Relaxed point defects in ZrPtSn (F-43m)

Each is one defect in a periodic cell, named by the atoms that it adds and removes. Nearby atoms may have rearranged, and its site needn't be the most stable one. Unless it was free, the lattice is the bulk crystal's, which may come from another functional.

One interstitial H atom (HPt36Sn36Zr36, charge +1), relaxed in r2SCAN+rVV10:
109
Lattice="0 -6.3573 12.7146 12.7146 0 6.3573 -6.3573 12.7146 0" pbc="T T T"
Pt 1.589 1.622 1.589
Pt -1.593 4.763 1.591
Sn -0.004 0.008 3.182
Zr 3.187 -0.007 3.185
Zr -0.038 3.196 3.219
Zr -3.179 6.355 3.181
Sn 0 6.358 3.178
Zr 3.179 6.359 3.179
Sn -3.179 9.532 3.177
Zr 0.001 9.534 3.18
Sn 3.248 3.2 3.251
Pt 1.591 -1.584 4.762
Pt -1.591 1.592 4.771
Pt 4.779 1.57 4.78
Pt 1.589 4.763 4.774
Pt -1.588 7.945 4.767
Pt 4.768 7.945 4.768
Pt 1.59 11.121 4.768
Zr 0.001 -0.002 6.361
Sn 3.176 -0.005 6.362
Zr 6.363 -0.01 6.363
Sn 9.532 -0.006 6.358
Zr -3.181 3.178 6.362
Sn -0.003 3.176 6.372
Zr 3.179 3.172 6.379
Sn 6.353 3.176 6.361
Zr 9.52 3.171 6.359
Sn -3.178 6.354 6.355
Zr 0.001 6.356 6.359
Sn 3.179 6.354 6.359
Zr 6.359 6.354 6.36
Sn 9.534 6.354 6.357
Zr -3.175 9.534 6.353
Sn 0 9.531 6.356
Zr 3.182 9.533 6.358
Sn 6.357 9.531 6.356
Zr 6.353 12.706 6.352
Pt 4.769 -1.592 7.946
Pt 7.945 1.586 7.949
Pt -1.59 4.768 7.95
Pt -4.766 7.945 7.942
Pt 1.591 7.946 7.946
Pt 7.948 7.947 7.947
Pt 4.774 11.13 7.946
Pt 1.59 1.587 7.952
Pt 4.767 4.765 7.95
Zr 0.003 -3.185 9.517
Sn 3.179 -3.183 9.522
Sn -0.003 -0.004 9.538
Zr 3.182 -0.003 9.539
Sn 6.354 -0.004 9.538
Zr 9.535 -0.003 9.537
Sn -3.18 3.177 9.539
Zr 0 3.176 9.542
Sn 3.177 3.176 9.545
Zr 6.356 3.175 9.54
Sn 9.522 3.175 9.538
Zr -3.177 6.356 9.533
Sn 0.002 6.355 9.535
Zr 3.181 6.356 9.537
Sn 6.357 6.355 9.535
Zr 0.006 9.535 9.533
Sn 3.181 9.534 9.533
Zr 6.361 9.536 9.533
Pt 1.591 -1.594 11.122
Pt 7.95 -1.59 11.124
Pt -1.59 1.589 11.129
Pt 4.768 1.586 11.128
Pt -4.767 4.774 11.131
Pt 1.589 4.768 11.127
Pt 7.946 4.767 11.126
Pt 4.771 7.947 11.122
Pt -1.586 7.95 11.124
Sn -0.069 -3.159 12.645
Zr 3.219 -3.161 12.677
Sn 6.37 -3.181 12.713
Zr 9.541 -3.182 12.712
Zr 0.002 0.002 12.717
Sn 3.176 0 12.718
Zr 6.36 -0.002 12.715
Sn 9.533 -0.003 12.717
Zr -3.179 3.179 12.717
Sn -0.002 3.179 12.717
Zr 3.18 3.177 12.717
Sn 6.356 3.175 12.716
Sn -3.175 6.365 12.711
Zr 0.005 6.356 12.715
Sn 3.182 6.354 12.712
Zr 6.359 6.354 12.712
Sn 6.359 9.535 12.705
Pt 7.95 -4.771 14.303
H 1.598 -3.059 14.314
Pt 4.773 -1.594 14.305
Pt 11.128 -1.59 14.301
Pt 1.589 1.589 14.305
Pt 7.946 1.589 14.307
Pt -1.593 4.774 14.305
Pt 4.77 4.765 14.304
Zr 6.377 -3.186 15.894
Sn 9.539 -3.18 15.89
Sn 6.358 -0.003 15.895
Zr 9.537 -0.002 15.895
Sn 3.179 3.177 15.893
Zr 6.359 3.177 15.895
Zr 3.178 6.349 15.889
Sn 0.004 6.352 15.892
Sn 6.359 6.352 15.887
Pt 11.117 -4.786 17.472
Pt 7.947 -1.594 17.484

One interstitial H atom (HPt36Sn36Zr36, charge -1), relaxed in r2SCAN+rVV10:
109
Lattice="0 -6.3573 12.7146 12.7146 0 6.3573 -6.3573 12.7146 0" pbc="T T T"
Zr -0.035 0.046 0.045
Pt 1.654 1.563 1.561
Pt -1.617 4.834 1.56
H -1.337 1.842 1.841
Zr -0.134 3.042 3.044
Sn 0.014 -0.027 3.194
Zr 3.192 -0.004 3.171
Sn 3.151 3.174 3.174
Sn -0.004 6.327 3.173
Zr 3.168 6.342 3.175
Zr -3.182 6.365 3.172
Sn -3.181 9.533 3.176
Zr 0.001 9.524 3.176
Pt 1.594 -1.601 4.774
Pt -1.618 1.564 4.831
Pt 4.77 1.587 4.765
Pt 1.579 4.759 4.755
Pt -1.59 7.945 4.766
Pt 4.76 7.938 4.768
Pt 1.588 11.12 4.766
Sn 9.526 -0.009 6.35
Sn -0.005 3.175 6.328
Zr 3.169 3.174 6.343
Zr -0.002 6.342 6.344
Sn 3.166 6.343 6.345
Zr -0.007 -0.002 6.368
Sn 3.176 -0.003 6.353
Zr 6.354 0 6.357
Zr 9.578 3.146 6.401
Sn 6.356 3.178 6.354
Sn -3.184 6.354 6.355
Zr 6.353 6.351 6.356
Zr -3.173 9.529 6.359
Sn -0.001 9.527 6.352
Zr 3.18 9.526 6.357
Sn 6.35 9.54 6.354
Pt 4.772 -1.591 7.943
Pt 1.59 1.59 7.945
Pt 7.922 1.595 7.95
Pt -1.593 4.769 7.947
Pt 4.759 4.769 7.941
Pt -4.766 7.945 7.948
Pt 1.591 7.94 7.939
Pt 7.937 7.95 7.943
Pt 4.768 11.103 7.95
Zr 0 -3.181 9.528
Sn 3.182 -3.178 9.533
Sn -0.002 0.001 9.533
Zr 3.187 0.002 9.528
Sn 6.363 -0.002 9.536
Zr 9.579 0.046 9.502
Sn -3.192 3.184 9.539
Zr -0.001 3.179 9.524
Sn 3.174 3.177 9.529
Zr 6.346 3.179 9.534
Zr -3.181 6.357 9.537
Sn -0.002 6.355 9.526
Zr 3.176 6.355 9.531
Sn 6.349 6.355 9.535
Zr 0.008 9.537 9.528
Sn 3.174 9.54 9.535
Zr 6.354 9.527 9.537
Sn 9.507 3.195 9.552
Pt 1.598 -1.581 11.111
Pt 7.954 -1.582 11.114
Pt -1.595 1.599 11.114
Pt 4.766 1.591 11.126
Pt -4.783 4.775 11.133
Pt 1.589 4.768 11.12
Pt 7.931 4.776 11.133
Pt -1.578 7.949 11.116
Pt 4.762 7.944 11.127
Sn 0.016 -3.161 12.688
Zr 3.193 -3.184 12.712
Sn 6.363 -3.175 12.706
Zr 9.536 -3.179 12.713
Zr -0.007 0.01 12.71
Sn 3.177 -0.003 12.711
Zr 6.359 0 12.713
Sn 9.516 -0.014 12.727
Zr -3.184 3.179 12.713
Sn -0.002 3.177 12.706
Zr 3.178 3.175 12.714
Sn 6.351 3.179 12.718
Zr 9.532 3.172 12.728
Sn -3.168 6.342 12.696
Zr 0.003 6.355 12.71
Sn 3.174 6.354 12.712
Zr 6.352 6.359 12.723
Sn 6.355 9.532 12.715
Pt 7.943 -4.769 14.299
Pt 4.772 -1.59 14.301
Pt 11.12 -1.594 14.308
Pt 1.588 1.589 14.299
Pt 7.934 1.59 14.316
Pt -1.583 4.76 14.299
Pt 4.762 4.767 14.306
Zr 6.354 -3.184 15.894
Sn 9.528 -3.181 15.899
Sn 6.351 -0.009 15.897
Zr 9.532 -0.004 15.896
Sn 3.173 3.169 15.891
Zr 6.348 3.178 15.901
Sn 0.001 6.349 15.889
Zr 3.179 6.358 15.891
Sn 6.354 6.354 15.9
Pt 11.127 -4.763 17.462
Pt 7.948 -1.6 17.488
Sn 9.517 0.011 19.054

One interstitial H atom (HPt36Sn36Zr36, atomic moments summing to 0.7 μB), relaxed in r2SCAN+rVV10:
109
Lattice="0 -6.3573 12.7146 12.7146 0 6.3573 -6.3573 12.7146 0" pbc="T T T"
Zr -0.003 0.014 0.015
Pt 1.638 1.572 1.571
Pt -1.605 4.817 1.573
H -1.248 1.954 1.954
Zr -0.059 3.115 3.117
Sn 0.008 -0.006 3.185
Zr 3.19 -0.004 3.176
Sn 3.169 3.183 3.183
Sn 0.006 6.348 3.184
Zr -3.181 6.364 3.175
Sn -3.179 9.536 3.175
Zr 0.004 9.533 3.179
Pt 1.594 -1.594 4.772
Pt -1.607 1.573 4.816
Pt 4.771 1.588 4.766
Pt 1.586 4.765 4.764
Pt -1.59 7.948 4.766
Pt 4.765 7.942 4.768
Pt 1.593 11.126 4.77
Sn 0.005 3.184 6.346
Zr -0.003 -0.004 6.365
Sn 3.179 -0.001 6.356
Zr 6.359 0.001 6.36
Sn 9.537 0.003 6.361
Zr 3.177 3.17 6.352
Sn 6.357 3.178 6.355
Zr 9.552 3.176 6.373
Sn -3.181 6.357 6.356
Zr -0.006 6.352 6.353
Sn 3.175 6.354 6.353
Zr 6.358 6.354 6.354
Zr -3.176 9.534 6.359
Sn 0.001 9.534 6.356
Zr 3.183 9.533 6.359
Sn 6.352 9.538 6.357
Pt 4.77 -1.59 7.945
Pt 1.589 1.588 7.947
Pt -1.592 4.767 7.946
Pt 4.763 4.77 7.942
Pt -4.767 7.947 7.947
Pt 1.592 7.943 7.942
Pt 7.941 7.952 7.946
Pt 7.94 1.597 7.951
Pt 4.772 11.121 7.951
Zr 0 -3.181 9.534
Sn 3.181 -3.181 9.533
Sn -0.004 0 9.535
Zr 3.184 0 9.534
Sn 6.36 -0.001 9.534
Zr 9.552 0.016 9.531
Sn -3.186 3.18 9.538
Zr 0.001 3.179 9.53
Sn 3.176 3.178 9.533
Zr 6.351 3.179 9.533
Sn 9.527 3.187 9.544
Zr -3.179 6.355 9.536
Sn 0 6.355 9.53
Zr 3.177 6.356 9.535
Sn 6.351 6.358 9.532
Zr 0.007 9.535 9.531
Sn 3.178 9.537 9.534
Zr 6.355 9.534 9.537
Pt 1.595 -1.584 11.118
Pt 7.95 -1.587 11.118
Pt -1.591 1.595 11.119
Pt 4.768 1.59 11.124
Pt -4.776 4.771 11.128
Pt 1.589 4.768 11.122
Pt 7.938 4.774 11.128
Pt -1.582 7.947 11.118
Pt 4.767 7.945 11.126
Sn 0.01 -3.171 12.709
Zr 3.19 -3.183 12.71
Sn 6.362 -3.179 12.709
Zr 9.537 -3.18 12.714
Zr -0.002 0.007 12.711
Sn 3.18 0 12.713
Zr 6.359 -0.002 12.712
Sn 9.521 -0.012 12.726
Zr -3.18 3.179 12.713
Sn -0.001 3.179 12.71
Zr 3.179 3.178 12.713
Sn 6.353 3.176 12.716
Zr 9.531 3.175 12.723
Sn -3.167 6.346 12.701
Zr 0.004 6.355 12.712
Sn 3.177 6.355 12.713
Zr 6.357 6.357 12.719
Sn 6.354 9.533 12.716
Pt 7.947 -4.768 14.302
Pt 4.771 -1.592 14.301
Pt 11.125 -1.593 14.308
Pt 1.589 1.591 14.301
Pt 7.938 1.59 14.31
Pt -1.584 4.764 14.303
Pt 4.767 4.768 14.304
Zr 6.357 -3.183 15.892
Sn 9.533 -3.181 15.896
Zr 3.177 -0.006 15.885
Sn 6.353 -0.006 15.894
Zr 9.533 -0.003 15.894
Sn 3.178 3.176 15.893
Zr 6.352 3.178 15.898
Sn 0.003 6.354 15.892
Zr 3.183 6.359 15.894
Sn 6.355 6.357 15.896
Pt 11.13 -4.762 17.479
Pt 7.947 -1.595 17.484
Sn 9.522 0.01 19.059
